Relaxed crystal structures

SrMgTiO4 (P4/nbm), relaxed in r2SCAN:
{"group": "P4/nbm", "origin": 2, "cell": {"a": 6.389, "c": 5.366}, "sites": [["Sr", "2a", 0.25, 0.25, 0], ["Mg", "2d", 0.75, 0.25, 0.5], ["Ti", "2c", 0.75, 0.25, 0], ["O", "8m", 0.0979, 0.9021, 0.2202]]}

SrMgTiO4 (P4/nmm), relaxed in r2SCAN:
{"group": "P4/nmm", "origin": 2, "cell": {"a": 3.992, "c": 10.515}, "sites": [["Mg", "2a", 0.75, 0.25, 0], ["Ti", "2c", 0.25, 0.25, 0.2183], ["Sr", "2c", 0.25, 0.25, 0.6336], ["O", "2c", 0.25, 0.25, 0.0275], ["O", "4f", 0.75, 0.25, 0.2089], ["O", "2c", 0.25, 0.25, 0.3963]]}

SrMgTiO4 (Pnma), relaxed in r2SCAN:
{"group": "Pnma", "cell": {"a": 10.56, "b": 3.044, "c": 10.637}, "sites": [["Sr", "4c", 0.758, 0.25, 0.6404], ["Mg", "4c", 0.4393, 0.25, 0.0979], ["Ti", "4c", 0.4543, 0.25, 0.6247], ["O", "4c", 0.1537, 0.25, 0.1666], ["O", "4c", 0.1159, 0.25, 0.4785], ["O", "4c", 0.5476, 0.25, 0.77], ["O", "4c", 0.4233, 0.25, 0.4385]]}

SrMgTiO4 (Pnma), relaxed in r2SCAN:
{"group": "Pnma", "cell": {"a": 9.332, "b": 3.038, "c": 11.607}, "sites": [["Sr", "4c", 0.746, 0.25, 0.6636], ["Ti", "4c", 0.4131, 0.25, 0.0999], ["Mg", "4c", 0.4267, 0.25, 0.5889], ["O", "4c", 0.2243, 0.25, 0.1481], ["O", "4c", 0.115, 0.25, 0.4802], ["O", "4c", 0.5258, 0.25, 0.8091], ["O", "4c", 0.4267, 0.25, 0.4149]]}

SrMgTiO4 (Cmc21), relaxed in r2SCAN:
{"group": "Cmc2_1", "cell": {"a": 3.08, "b": 10.115, "c": 10.303}, "sites": [["Sr", "4a", 0, 0.3888, 0.25], ["Ti", "4a", 0, 0.1329, 0.0657], ["Mg", "4a", 0, 0.1415, 0.4277], ["O", "4a", 0, 0.0762, 0.2374], ["O", "4a", 0, 0.2446, 0.6029], ["O", "4a", 0, 0.2264, 0.8998], ["O", "4a", 0, 0.5068, 0.0039]]}

SrMgTiO4 (P2/c), relaxed in r2SCAN:
{"group": "P2/c", "cell": {"a": 5.968, "b": 6.047, "c": 5.194, "beta": 77.52}, "sites": [["Mg", "2e", 0, 0.1207, 0.25], ["Ti", "2e", 0, 0.6417, 0.25], ["Sr", "2f", 0.5, 0.2976, 0.25], ["O", "4g", 0.1786, 0.1374, 0.5465], ["O", "4g", 0.1879, 0.6058, 0.5233]]}

SrMgTiO4 (P2/c), relaxed in r2SCAN:
{"group": "P2/c", "cell": {"a": 6.188, "b": 5.966, "c": 5.223, "beta": 71.95}, "sites": [["Mg", "2e", 0, 0.1263, 0.25], ["Ti", "2e", 0, 0.6341, 0.25], ["Sr", "2f", 0.5, 0.8127, 0.25], ["O", "4g", 0.1944, 0.1331, 0.5358], ["O", "4g", 0.1711, 0.616, 0.5109]]}

SrMgTiO4 (P21/m), relaxed in r2SCAN:
{"group": "P2_1/m", "cell": {"a": 6.035, "b": 11.609, "c": 5.16, "beta": 90.41}, "sites": [["Mg", "4f", 0.1223, 0.9899, 0.2472], ["Ti", "4f", 0.6401, 0.0013, 0.2581], ["Sr", "2e", 0.133, 0.25, 0.2813], ["Sr", "2e", 0.6195, 0.25, 0.8871], ["O", "4f", 0.1406, 0.09, 0.5889], ["O", "4f", 0.8627, 0.0977, 0.0976], ["O", "4f", 0.6115, 0.0901, 0.5781], ["O", "4f", 0.3818, 0.0919, 0.0702]]}

SrMgTiO4 (Aem2), relaxed in r2SCAN:
{"group": "Aem2", "cell": {"a": 10.47, "b": 5.676, "c": 5.684}, "sites": [["Mg", "4a", 0, 0, 0.003], ["Ti", "4c", 0.2184, 0.25, 0.2777], ["Sr", "4c", 0.6335, 0.25, 0.2696], ["O", "4c", 0.0276, 0.25, 0.251], ["O", "8d", 0.2088, -0.0047, 1.0023], ["O", "4c", 0.3964, 0.25, 0.2456]]}

SrMgTiO4 (P4mm), relaxed in r2SCAN:
{"group": "P4mm", "cell": {"a": 3.921, "c": 11.131}, "sites": [["Mg", "2c", 0.5, 0, 0], ["O", "1a", 0, 0, 0.0164], ["O", "1b", 0.5, 0.5, 0.9425], ["Ti", "1a", 0, 0, 0.2041], ["O", "2c", 0.5, 0, 0.19], ["Sr", "1b", 0.5, 0.5, 0.3696], ["O", "1a", 0, 0, 0.368], ["Ti", "1a", 0, 0, 0.5582], ["O", "2c", 0.5, 0, 0.5455], ["Sr", "1b", 0.5, 0.5, 0.7146], ["O", "1a", 0, 0, 0.7224]]}

SrMgTiO4 (C2/m), relaxed in r2SCAN:
{"group": "C2/m", "cell": {"a": 5.685, "b": 5.676, "c": 10.473, "beta": 89.59}, "sites": [["Mg", "4g", 0, 0.2481, 0], ["Ti", "4i", 0.2737, 0, 0.2183], ["Sr", "4i", 0.2367, 0, 0.6336], ["O", "4i", 0.2491, 0, 0.0275], ["O", "8j", 0.9979, 0.2545, 0.2087], ["O", "4i", 0.2398, 0, 0.3963]]}
